Relaxed surfaces of Hf2SiGe (Pmma)

Miller indices refer to the conventional cell with roughly a = 3.8 Å, b = 3.7 Å, c = 9.9 Å. A slab's termination, or an adsorbate's site, needn't be the most stable one. Unless it was free, the lattice is the bulk crystal's, which may come from another functional.

A (001) slab (2 Ge, 4 Hf and 2 Si atoms), relaxed in RPBE:
8
Lattice="3.7673 0 0 0 3.8347 0 0 0 23.2634" pbc="T T F"
Ge 1.884 0.959 7.431
Hf 0 2.876 8.083
Hf 1.884 0.959 10.238
Si 0 2.876 10.804
Si 0 0.959 12.459
Hf 1.884 2.876 13.025
Hf 0 0.959 15.18
Ge 1.884 2.876 15.833

A (001) slab with CO added as an adsorbate (1 C, 8 Ge, 16 Hf, 1 O and 8 Si atoms), relaxed in RPBE with the first 16 atoms held:
34
Lattice="0 7.6694 0 -7.5347 -3.8347 0 0 0 23.2634" pbc="T T F"
Ge -5.651 -2.876 6.181
Ge -5.651 0.959 6.181
Ge -1.884 0.959 6.181
Ge -1.884 4.793 6.181
Hf -3.767 -0.959 6.833
Hf -3.767 2.876 6.833
Hf 0 2.876 6.833
Hf 0 6.711 6.833
Hf -5.651 -2.876 8.988
Hf -5.651 0.959 8.988
Hf -1.884 0.959 8.988
Hf -1.884 4.793 8.988
Si -3.767 -0.959 9.554
Si -3.767 2.876 9.554
Si 0 2.876 9.554
Si 0 6.711 9.554
Si -3.769 0.959 11.196
Si 0 0.959 11.224
Si -3.765 4.793 11.196
Si 0 4.793 11.199
Hf -5.65 -0.958 11.769
Hf -5.65 2.875 11.769
Hf -1.884 2.877 11.769
Hf -1.884 6.709 11.769
Hf -3.765 0.959 13.915
Hf -3.769 4.793 13.915
Hf 0 4.793 13.912
Hf 0.001 0.959 14.063
Ge -5.635 -0.94 14.576
Ge -5.635 2.858 14.576
Ge -1.899 2.894 14.576
Ge -1.899 6.693 14.576
C -7.531 -2.876 16.314
O -7.529 -2.876 17.469
